Relaxed structures: Fd-3m Ti2C(111) on Fm-3m ZrO2(111)

1 cell of Ti2C(111) on 3 of ZrO2(111), with [1-10] along [1-21]; the film is strained by +2.2% and +2.2% in the plane and −1.0% along its normal. The learned potential PET-MAD placed the film on the substrate, for up to three pairs of terminations. DFT then relaxed up to 6 Å on each side of the interface, with the rest of the substrate held and the rest of the film rigid, and the same atoms of each slab alone.

The interface (12 C, 42 O, 24 Ti and 21 Zr atoms), relaxed in r2SCAN+rVV10:
99
Lattice="0 6.2226 0 -5.3889 -3.1113 0 0 0 48" pbc="T T F"
O -5.386 -1.037 7.353
O -3.59 2.074 7.353
O -1.793 5.186 7.353
Zr -3.594 -0.008 8.147
Zr -1.798 3.103 8.147
Zr -0.002 6.214 8.147
O -5.387 1.035 8.887
O -1.794 1.035 8.887
O -3.591 4.146 8.887
O -3.592 -0.002 10.295
O -5.388 3.109 10.295
O -1.796 3.109 10.295
Zr -3.597 -2.076 11.041
Zr -1.801 1.035 11.041
Zr -0.004 4.146 11.041
O -5.388 -1.039 11.77
O -3.592 2.073 11.77
O -1.796 5.184 11.77
O -3.593 -2.074 13.239
O -1.796 1.037 13.239
O 0 4.148 13.239
Zr -1.796 -1.037 13.973
Zr -3.593 2.074 13.973
Zr 0 2.074 13.973
O -3.593 0 14.706
O 0 0 14.706
O -1.796 3.111 14.706
O -1.796 -1.037 16.173
O -3.593 2.074 16.173
O 0 2.074 16.173
Zr -3.593 0 16.906
Zr 0 0 16.906
Zr -1.796 3.111 16.906
O -3.593 -2.074 17.639
O -1.796 1.037 17.639
O 0 4.148 17.639
O -3.593 0 19.106
O 0 0 19.106
O -1.796 3.111 19.106
Zr -3.593 -2.074 19.839
Zr -1.796 1.037 19.839
Zr 0 4.148 19.839
O -1.796 -1.037 20.573
O -3.593 2.074 20.573
O 0 2.074 20.573
O -1.791 1.057 22.029
O -0.026 4.125 21.994
O -3.592 -2.051 22.072
Zr -3.597 2.107 22.752
Zr -0.024 2.108 22.763
Zr -1.802 5.171 22.773
O -0.038 6.131 23.442
O -3.606 0.123 23.492
O -1.762 3.102 23.548
O -5.301 -1.217 24.916
O -1.969 -1.017 25.055
O -3.567 2.335 25.168
Zr -3.672 0.279 25.646
Zr -0.165 6.107 25.621
Zr -1.507 3.103 25.786
O -1.988 1.049 26.958
C -4.872 -0.369 27.372
O -4.961 2.736 27.542
O -2.152 4.198 27.462
Ti -0.332 1.264 28.515
Ti -0.313 4.169 28.549
Ti -3.178 -0.472 28.575
Ti -3.107 2.744 28.653
C -3.991 -1.975 29.79
C -3.97 1.131 29.78
C -1.28 2.701 29.783
Ti -4.875 -0.422 30.916
Ti -2.219 1.213 30.945
Ti -4.765 2.685 30.988
Ti -2.231 4.15 30.99
C -3.067 2.667 32.231
Ti -3.911 -2.089 33.498
Ti -1.277 -0.441 33.54
Ti -3.919 1.212 33.498
Ti -1.388 2.666 33.498
C -2.175 1.115 34.694
C -4.869 2.67 34.693
C -2.175 4.226 34.693
Ti -3.073 2.67 35.847
Ti -2.964 -0.437 35.887
Ti -0.431 1.017 35.888
Ti -0.437 4.32 35.888
C -1.275 -0.442 37.132
Ti -4.869 -0.441 38.387
Ti -2.121 1.029 38.383
Ti -4.968 2.666 38.386
Ti -2.12 4.312 38.383
C -3.073 -0.444 39.574
C -0.374 1.112 39.577
C -0.377 4.221 39.577
Ti -4.015 -1.916 40.692
Ti -1.279 -0.443 40.681
Ti -4.017 1.025 40.697
Ti -1.182 2.666 40.693

The strained slab of Fd-3m Ti2C(111) alone (12 C and 24 Ti atoms), relaxed in r2SCAN+rVV10:
36
Lattice="0 6.2226 0 -5.3889 -3.1113 0 0 0 26.88" pbc="T T F"
C -4.956 -0.374 6.834
Ti -3.303 -0.373 7.908
Ti -0.394 1.307 7.908
Ti -0.394 4.17 7.906
Ti -3.161 2.742 7.99
C -4.058 -1.927 9.103
C -4.058 1.185 9.101
C -1.364 2.739 9.101
Ti -4.957 -0.372 10.306
Ti -2.316 1.276 10.301
Ti -4.85 2.74 10.301
Ti -2.314 4.204 10.3
C -3.16 2.74 11.552
Ti -3.999 -2.02 12.818
Ti -4.007 1.281 12.818
Ti -1.476 2.735 12.818
Ti -1.365 -0.372 12.86
C -2.263 1.184 14.014
C -4.957 2.739 14.013
C -2.263 4.295 14.013
Ti -3.052 -0.368 15.207
Ti -0.518 1.086 15.207
Ti -3.161 2.739 15.167
Ti -0.525 4.389 15.207
C -1.363 -0.373 16.452
Ti -4.957 -0.373 17.707
Ti -2.209 1.098 17.703
Ti -5.056 2.735 17.706
Ti -2.208 4.381 17.703
C -3.161 -0.375 18.893
C -0.462 1.181 18.896
C -0.465 4.29 18.897
Ti -4.103 -1.847 20.012
Ti -1.367 -0.374 20.001
Ti -4.105 1.094 20.016
Ti -1.27 2.735 20.013

The interface (12 C, 42 O, 24 Ti and 21 Zr atoms), relaxed in r2SCAN+rVV10:
99
Lattice="0 6.2226 0 -5.3889 -3.1113 0 0 0 48" pbc="T T F"
O -5.386 -1.037 6.903
O -3.59 2.074 6.903
O -1.793 5.186 6.903
Zr -3.594 -0.008 7.698
Zr -1.798 3.103 7.698
Zr -0.002 6.214 7.698
O -5.387 1.035 8.438
O -1.794 1.035 8.438
O -3.591 4.146 8.438
O -3.592 -0.002 9.845
O -5.388 3.109 9.845
O -1.796 3.109 9.845
Zr -3.597 -2.076 10.591
Zr -1.801 1.035 10.591
Zr -0.004 4.146 10.591
O -5.388 -1.039 11.32
O -3.592 2.073 11.32
O -1.796 5.184 11.32
O -3.593 -2.074 12.79
O -1.796 1.037 12.79
O 0 4.148 12.79
Zr -1.796 -1.037 13.523
Zr -3.593 2.074 13.523
Zr 0 2.074 13.523
O -3.593 0 14.256
O 0 0 14.256
O -1.796 3.111 14.256
O -1.796 -1.037 15.723
O -3.593 2.074 15.723
O 0 2.074 15.723
Zr -3.593 0 16.456
Zr 0 0 16.456
Zr -1.796 3.111 16.456
O -3.593 -2.074 17.19
O -1.796 1.037 17.19
O 0 4.148 17.19
O -3.593 0 18.656
O 0 0 18.656
O -1.796 3.111 18.656
Zr -3.593 -2.074 19.39
Zr -1.796 1.037 19.39
Zr 0 4.148 19.39
O -1.796 -1.037 20.123
O -3.593 2.074 20.123
O 0 2.074 20.123
O -5.364 1.028 21.617
O -1.818 1.049 21.557
O -3.592 4.143 21.564
Zr -3.601 2.104 22.302
Zr -0.013 2.054 22.298
Zr -1.759 5.173 22.327
O -0.04 0.073 23.01
O -1.827 3.084 23.032
O -3.51 -0.058 23.062
O -3.739 2.033 24.519
O -0.017 2.206 24.618
O -1.592 5.069 24.665
Zr -3.485 -0.081 25.18
Zr -1.958 2.996 25.238
Zr -5.37 -2.936 25.323
O -1.901 1.019 26.029
O -3.524 4.096 26.388
O -4.588 0.803 26.789
Ti -4.017 2.49 27.92
Ti -4.052 -0.817 27.968
Ti -1.289 0.88 27.963
Ti -1.078 3.999 28.031
C -2.242 -0.693 29.02
C -2.214 2.453 29.051
C -4.886 -2.272 29.169
Ti -3.062 3.964 30.226
Ti -3.023 0.878 30.259
Ti -0.487 2.312 30.309
Ti -0.494 5.604 30.274
C -1.355 0.839 31.548
Ti -5.06 -2.277 32.815
Ti -2.202 -0.62 32.815
Ti -2.194 2.302 32.814
Ti -4.949 0.838 32.856
C -3.152 0.839 34.009
C -0.458 2.394 34.01
C -0.458 5.506 34.01
Ti -4.109 -0.623 35.204
Ti -1.356 0.839 35.163
Ti -4.102 2.296 35.204
Ti -1.247 3.954 35.204
C -4.948 0.838 36.454
Ti -3.252 0.836 37.701
Ti -0.41 2.481 37.699
Ti -3.156 3.95 37.688
Ti -0.409 5.422 37.698
C -4.05 -0.724 38.882
C -4.047 2.398 38.883
C -1.364 3.95 38.88
Ti -4.953 0.835 39.981
Ti -4.803 -2.274 40.09
Ti -2.329 -0.844 40.087
Ti -2.328 2.521 40.089
C -3.15 3.95 41.159

The strained slab of Fd-3m Ti2C(111) alone (12 C and 24 Ti atoms), relaxed in r2SCAN+rVV10:
36
Lattice="0 6.2226 0 -5.3889 -3.1113 0 0 0 26.88" pbc="T T F"
Ti -3.973 -0.847 6.782
Ti -1.342 0.826 6.837
Ti -3.971 2.493 6.784
Ti -1.474 3.933 6.782
C -4.933 -2.288 7.939
C -2.242 -0.734 7.938
C -2.242 2.381 7.939
Ti -3.03 0.824 9.143
Ti -0.498 2.284 9.14
Ti -3.139 3.935 9.104
Ti -0.5 5.585 9.143
C -1.342 0.825 10.408
Ti -5.046 -2.291 11.67
Ti -2.188 -0.634 11.67
Ti -4.936 0.824 11.712
Ti -2.181 2.288 11.67
C -3.139 0.824 12.865
C -0.444 2.38 12.865
C -0.444 5.492 12.866
Ti -1.342 0.825 14.019
Ti -4.095 -0.637 14.06
Ti -4.089 2.282 14.06
Ti -1.233 3.94 14.059
C -4.934 0.824 15.309
Ti -3.142 3.936 16.544
Ti -3.238 0.822 16.557
Ti -0.396 2.467 16.554
Ti -0.395 5.408 16.554
C -4.036 -0.738 17.738
C -4.033 2.384 17.739
C -1.35 3.936 17.736
Ti -4.94 0.821 18.837
Ti -4.789 -2.288 18.946
Ti -2.316 -0.858 18.943
Ti -2.314 2.507 18.944
C -3.136 3.936 20.015
